Relaxed structures: H6SeSBr2

Biaxial strain was applied to H6SeSBr2 in the (0001) plane. Positive strain is tensile. The atoms and the rest of the lattice relaxed, so that the only stress is the imposed one.

H6SeSBr2 (R3m), relaxed in rev-vdW-DF2 (VASP):
{"group": "R3m", "cell": {"a": 5.603, "c": 17.339}, "sites": [["Br", "3a", 0, 0, 0.231], ["Br", "3a", 0, 0, 0.7203], ["H", "9b", 0.1999, 0.3999, 0.1701], ["H", "9b", 0.2094, 0.4188, 0.6643], ["S", "3a", 0, 0, 0.9557], ["Se", "3a", 0, 0, 0.455]]}

H6SeSBr2 (R3m), -1% biaxial strain in the (0001) plane, relaxed in HSE06+D3 (VASP):
{"group": "R3m", "cell": {"a": 5.498, "c": 18.959}, "sites": [["Br", "3a", 0, 0, 0.2296], ["Br", "3a", 0, 0, 0.7204], ["H", "9b", 0.1997, 0.3995, 0.1686], ["H", "9b", 0.2091, 0.4181, 0.6637], ["S", "3a", 0, 0, 0.9594], ["Se", "3a", 0, 0, 0.4587]]}

H6SeSBr2 (R3m), -1% biaxial strain in the (0001) plane, relaxed in rev-vdW-DF2 (VASP) (doubtful: it relaxed to a cell whose proportions differ from the given one's by over 8%):
{"group": "R3m", "cell": {"a": 5.547, "c": 17.669}, "sites": [["Br", "3a", 0, 0, 0.2325], ["Br", "3a", 0, 0, 0.7213], ["H", "9b", 0.199, 0.398, 0.1697], ["H", "9b", 0.2084, 0.4169, 0.6637], ["S", "3a", 0, 0, 0.9557], ["Se", "3a", 0, 0, 0.4553]]}

H6SeSBr2 (R3m), -1% biaxial strain in the (0001) plane, relaxed in r2SCAN+D3(BJ) (VASP) (doubtful: it relaxed to a cell whose proportions differ from the given one's by over 8%):
{"group": "R3m", "cell": {"a": 5.552, "c": 17.402}, "sites": [["Br", "3a", 0, 0, 0.2801], ["Br", "3a", 0, 0, 0.7691], ["H", "9b", 0.0668, 0.5334, 0.1633], ["H", "9b", 0.0851, 0.5426, 0.6695], ["S", "3a", 0, 0, 0.0438], ["Se", "3a", 0, 0, 0.5437]]}

H6SeSBr2 (R3m), -0.5% biaxial strain in the (0001) plane, relaxed in HSE06+D3 (VASP):
{"group": "R3m", "cell": {"a": 5.526, "c": 18.728}, "sites": [["Br", "3a", 0, 0, 0.2799], ["Br", "3a", 0, 0, 0.7707], ["H", "9b", 0.0671, 0.5335, 0.1645], ["H", "9b", 0.0857, 0.5428, 0.6695], ["S", "3a", 0, 0, 0.0408], ["Se", "3a", 0, 0, 0.5415]]}

H6SeSBr2 (R3m), -0.5% biaxial strain in the (0001) plane, relaxed in rev-vdW-DF2 (VASP):
{"group": "R3m", "cell": {"a": 5.575, "c": 17.497}, "sites": [["Br", "3a", 0, 0, 0.2792], ["Br", "3a", 0, 0, 0.7682], ["H", "9b", 0.0656, 0.5328, 0.1634], ["H", "9b", 0.0845, 0.5422, 0.6694], ["S", "3a", 0, 0, 0.0443], ["Se", "3a", 0, 0, 0.5449]]}

H6SeSBr2 (R3m), -0.5% biaxial strain in the (0001) plane, relaxed in r2SCAN+D3(BJ) (VASP) (doubtful: it relaxed to a cell whose proportions differ from the given one's by over 8%):
{"group": "R3m", "cell": {"a": 5.58, "c": 17.244}, "sites": [["Br", "3a", 0, 0, 0.2301], ["Br", "3a", 0, 0, 0.7194], ["H", "9b", 0.2005, 0.4011, 0.1702], ["H", "9b", 0.2097, 0.4194, 0.6642], ["S", "3a", 0, 0, 0.9562], ["Se", "3a", 0, 0, 0.4562]]}

H6SeSBr2 (R3m), +0.5% biaxial strain in the (0001) plane, relaxed in HSE06+D3 (VASP):
{"group": "R3m", "cell": {"a": 5.582, "c": 18.288}, "sites": [["Br", "3a", 0, 0, 0.2284], ["Br", "3a", 0, 0, 0.7192], ["H", "9b", 0.2011, 0.4023, 0.1692], ["H", "9b", 0.2104, 0.4208, 0.6643], ["S", "3a", 0, 0, 0.9589], ["Se", "3a", 0, 0, 0.4582]]}

H6SeSBr2 (R3m), +0.5% biaxial strain in the (0001) plane, relaxed in rev-vdW-DF2 (VASP):
{"group": "R3m", "cell": {"a": 5.631, "c": 17.187}, "sites": [["Br", "3a", 0, 0, 0.2803], ["Br", "3a", 0, 0, 0.7698], ["H", "9b", 0.0675, 0.5338, 0.1631], ["H", "9b", 0.0864, 0.5432, 0.6688], ["S", "3a", 0, 0, 0.0443], ["Se", "3a", 0, 0, 0.5451]]}

H6SeSBr2 (R3m), +0.5% biaxial strain in the (0001) plane, relaxed in r2SCAN+D3(BJ) (VASP) (doubtful: it relaxed to a cell whose proportions differ from the given one's by over 8%):
{"group": "R3m", "cell": {"a": 5.636, "c": 16.953}, "sites": [["Br", "3a", 0, 0, 0.2818], ["Br", "3a", 0, 0, 0.7716], ["H", "9b", 0.0696, 0.5348, 0.1628], ["H", "9b", 0.088, 0.544, 0.6685], ["S", "3a", 0, 0, 0.0437], ["Se", "3a", 0, 0, 0.5441]]}

H6SeSBr2 (R3m), +1% biaxial strain in the (0001) plane, relaxed in HSE06+D3 (VASP):
{"group": "R3m", "cell": {"a": 5.609, "c": 18.093}, "sites": [["Br", "3a", 0, 0, 0.2813], ["Br", "3a", 0, 0, 0.7722], ["H", "9b", 0.0699, 0.5349, 0.164], ["H", "9b", 0.0884, 0.5442, 0.6688], ["S", "3a", 0, 0, 0.0412], ["Se", "3a", 0, 0, 0.542]]}

H6SeSBr2 (R3m), +1% biaxial strain in the (0001) plane, relaxed in rev-vdW-DF2 (VASP):
{"group": "R3m", "cell": {"a": 5.659, "c": 17.043}, "sites": [["Br", "3a", 0, 0, 0.2809], ["Br", "3a", 0, 0, 0.7706], ["H", "9b", 0.0685, 0.5342, 0.1629], ["H", "9b", 0.0873, 0.5437, 0.6684], ["S", "3a", 0, 0, 0.0442], ["Se", "3a", 0, 0, 0.5452]]}

H6SeSBr2 (R3m), +1% biaxial strain in the (0001) plane, relaxed in r2SCAN+D3(BJ) (VASP) (doubtful: it relaxed to a cell whose proportions differ from the given one's by over 8%):
{"group": "R3m", "cell": {"a": 5.664, "c": 16.818}, "sites": [["Br", "3a", 0, 0, 0.2274], ["Br", "3a", 0, 0, 0.7176], ["H", "9b", 0.202, 0.4039, 0.1707], ["H", "9b", 0.2112, 0.4223, 0.6652], ["S", "3a", 0, 0, 0.9564], ["Se", "3a", 0, 0, 0.4558]]}

H6SeSBr2 (R3m), +1% biaxial strain in the (0001) plane, other dimensions held, relaxed in HSE06+D3 (VASP):
{"group": "R3m", "cell": {"a": 5.609, "c": 18.489}, "sites": [["Br", "3a", 0, 0, 0.2819], ["Br", "3a", 0, 0, 0.7728], ["H", "9b", 0.0699, 0.535, 0.164], ["H", "9b", 0.0885, 0.5442, 0.6689], ["S", "3a", 0, 0, 0.0404], ["Se", "3a", 0, 0, 0.5412]]}

H6SeSBr2 (R3m), +1% biaxial strain in the (0001) plane, other dimensions held, relaxed in rev-vdW-DF2 (VASP):
{"group": "R3m", "cell": {"a": 5.659, "c": 17.339}, "sites": [["Br", "3a", 0, 0, 0.2811], ["Br", "3a", 0, 0, 0.7706], ["H", "9b", 0.0686, 0.5343, 0.1631], ["H", "9b", 0.0874, 0.5437, 0.6686], ["S", "3a", 0, 0, 0.0437], ["Se", "3a", 0, 0, 0.5446]]}

H6SeSBr2 (R3m), +1% biaxial strain in the (0001) plane, other dimensions held, relaxed in r2SCAN+D3(BJ) (VASP) (doubtful: it relaxed to a cell whose proportions differ from the given one's by over 8%):
{"group": "R3m", "cell": {"a": 5.664, "c": 17.092}, "sites": [["Br", "3a", 0, 0, 0.2276], ["Br", "3a", 0, 0, 0.7174], ["H", "9b", 0.202, 0.4041, 0.1706], ["H", "9b", 0.2112, 0.4224, 0.6649], ["S", "3a", 0, 0, 0.9568], ["Se", "3a", 0, 0, 0.4564]]}
